Relaxed structures from a DFT study of the aqueous cleavage of the Si-Si bond of SiF-Si under the dimer of a nine-atom cage cut from Si(100) and capped with H (a cluster model of silicon) by F⁻; 3 further explicit waters

They can include metastable forms and fragments. Learned potentials proposed many of the starting structures.

The reactants' complex (2 F, 19 H, 3 O and 9 Si atoms, charge -1, singlet), relaxed in B3LYP-D4 in a continuum of water:
33
pbc="F F F"
F -1.705 -1.706 1.845
Si -0.61 -1.4 0.648
Si 0.531 -3.363 0.017
Si 2.46 -2.375 -0.902
Si 3.076 -1.068 0.952
Si 1.076 0.125 1.313
Si 1.142 1.785 -0.347
Si 0.259 0.606 -2.174
Si 1.888 -1.005 -2.731
Si -1.572 -0.606 -1.343
F -1.675 1.464 1.121
O -0.892 3.184 2.903
O -2.569 3.112 -0.687
O -3.833 0.381 2.071
H 0.923 -4.196 1.188
H -0.238 -4.212 -0.932
H 3.485 -3.373 -1.32
H 3.422 -1.974 2.084
H 4.243 -0.179 0.7
H 0.92 0.612 2.708
H 2.561 2.137 -0.642
H 0.429 3.043 -0.024
H -0.052 1.437 -3.372
H 3.119 -0.322 -3.22
H 1.386 -1.868 -3.838
H -2.816 0.183 -1.185
H -1.868 -1.752 -2.251
H -1.162 2.517 2.213
H -0.029 3.507 2.604
H -2.221 2.462 -0.017
H -3.101 2.577 -1.293
H -3.009 0.808 1.705
H -3.566 -0.541 2.202

The products' complex (2 F, 19 H, 3 O and 9 Si atoms, charge -1, singlet), relaxed in B3LYP-D4 in a continuum of water:
33
pbc="F F F"
F 0.87 -0.387 -1.601
Si -0.107 1.002 -1.145
Si 1.643 1.897 0.158
Si 1.156 1.013 2.292
Si -1.168 0.642 2.307
Si -1.536 -0.319 0.194
Si -0.78 -2.53 0.297
Si 1.488 -2.652 0.91
Si 2.105 -1.114 2.58
Si 2.976 -2.432 -0.893
F -1.096 2.439 -0.729
O -3.76 2.767 -1.019
O -0.404 1.358 -2.776
O -3.105 1.581 -3.527
H 1.621 3.386 0.259
H 3.022 1.501 -0.245
H 1.611 1.887 3.414
H -1.565 -0.228 3.452
H -1.917 1.923 2.444
H -2.984 -0.26 -0.163
H -1.56 -3.32 1.296
H -0.945 -3.225 -1.013
H 1.726 -4.013 1.481
H 1.675 -1.646 3.907
H 3.594 -1.029 2.612
H 2.369 -2.817 -2.193
H 4.116 -3.364 -0.651
H -4.198 2.138 -0.425
H 0.035 0.735 -3.374
H -3.48 1.977 -2.712
H 3.551 -1.07 -0.994
H -2.15 1.496 -3.315
H -2.802 2.664 -0.827

An intermediate (2 F, 19 H, 3 O and 9 Si atoms, charge -1, singlet), relaxed in B3LYP-D4 in a continuum of water:
33
pbc="F F F"
F 0.076 1.882 2.713
Si 0.013 0.677 1.547
Si -1.297 -1.288 1.664
Si -0.554 -2.476 -0.232
Si -0.29 -0.79 -1.845
Si 0.935 0.829 -0.653
Si 3.132 -0.001 -0.719
Si 3.021 -1.668 0.927
Si 1.575 -3.368 0.206
Si 1.973 -0.382 2.591
F -1.441 1.618 0.929
O -1.424 4.161 -0.207
O -2.509 2.965 -2.54
O -3.571 1.206 -0.692
H -1.049 -2.089 2.897
H -2.773 -1.086 1.563
H -1.488 -3.562 -0.651
H 0.422 -1.28 -3.06
H -1.618 -0.278 -2.284
H 0.802 2.173 -1.284
H 4.134 1.029 -0.317
H 3.511 -0.481 -2.078
H 4.357 -2.245 1.266
H 1.468 -4.419 1.26
H 2.104 -4.035 -1.019
H 1.709 -1.216 3.808
H 3.013 0.609 3.027
H -3.574 0.286 -0.997
H -2.92 2.273 -1.966
H -1.793 2.506 -3.005
H -1.761 3.862 -1.079
H -1.367 3.327 0.299
H -2.815 1.26 -0.067

An intermediate (2 F, 19 H, 3 O and 9 Si atoms, charge -1, singlet), relaxed in B3LYP-D4 in a continuum of water:
33
pbc="F F F"
F 2.437 0.384 2.706
Si 1.718 0.108 1.249
Si 2.251 -2.13 0.728
Si 0.187 -3.193 1.157
Si -0.79 -1.789 2.775
Si -0.567 0.34 1.786
Si -2.153 0.418 0.061
Si -1.545 -1.117 -1.602
Si -1.315 -3.246 -0.649
Si 0.503 -0.259 -2.408
F 2.446 1.295 0.387
O -0.952 4.3 0.92
O 1.217 3.71 -0.662
O 0.381 2.999 -3.195
H 3.242 -2.615 1.734
H 2.817 -2.34 -0.625
H 0.43 -4.566 1.686
H -2.217 -2.138 3.02
H -0.062 -1.857 4.073
H -0.71 1.436 2.786
H -2.201 1.799 -0.504
H -3.477 0.177 0.708
H -2.679 -1.18 -2.579
H -0.791 -4.187 -1.683
H -2.575 -3.859 -0.125
H 1.124 -1.579 -2.846
H 1.055 -0.297 -0.977
H -0.187 4.059 0.342
H -1.664 3.708 0.635
H 1.664 2.912 -0.333
H 0.933 3.478 -1.58
H 0.44 2.006 -3.112
H 1.038 3.225 -3.874

An intermediate (2 F, 19 H, 3 O and 9 Si atoms, charge -1, singlet), relaxed in B3LYP-D4 in a continuum of water:
33
pbc="F F F"
F 0.933 0.334 -3.442
Si 0.146 0.803 -2.071
Si -1.845 -0.134 -1.241
Si -2.347 1.393 0.496
Si -1.097 3.339 0.053
Si 0.975 2.427 -0.584
Si 2.005 1.716 1.4
Si 0.735 0.172 2.649
Si -1.554 0.712 2.598
Si 1.006 -1.993 1.745
F -0.728 1.988 -2.955
O -0.052 -3.997 -0.832
O 1.311 -0.687 -1.291
O 1.398 -2.85 -2.833
H -2.927 -0.075 -2.264
H -1.754 -1.528 -0.735
H -3.814 1.657 0.574
H -1.697 4.183 -1.017
H -1.007 4.172 1.286
H 1.818 3.426 -1.308
H 2.283 2.953 2.19
H 3.337 1.113 1.094
H 1.149 0.402 4.075
H -2.335 -0.471 3.069
H -1.879 1.824 3.543
H 0.149 -2.743 2.751
H 2.375 -2.305 2.326
H -0.998 -3.811 -0.944
H 1.088 -1.112 -0.409
H 1.39 -1.461 -1.927
H 0.243 -3.339 -0.151
H 0.867 -2.741 -3.637
H 0.827 -3.368 -2.209

A reactant or product on its own (2 F, 14 H and 9 Si atoms, singlet), relaxed in B3LYP-D4 in a continuum of water:
25
pbc="F F F"
F 0.572 -4.327 0.305
Si 0.614 -2.704 0.433
F 2.061 -2.425 1.122
Si -1.168 -1.97 1.813
Si -2.342 -0.507 0.386
Si -1.372 1.619 0.602
Si 0.962 1.401 0.48
Si 2.022 3.482 0.687
Si 1.569 0.356 -1.534
Si 0.452 -1.702 -1.691
Si -1.864 -1.292 -1.783
H -1.988 -3.152 2.191
H -0.657 -1.3 3.036
H -3.8 -0.489 0.688
H -1.75 2.226 1.908
H -1.845 2.516 -0.487
H 1.388 0.504 1.593
H 3.5 3.331 0.622
H 1.584 4.364 -0.426
H 1.665 4.129 1.977
H 3.041 0.139 -1.575
H 1.185 1.222 -2.681
H 0.972 -2.585 -2.77
H -2.202 -0.287 -2.826
H -2.602 -2.551 -2.071
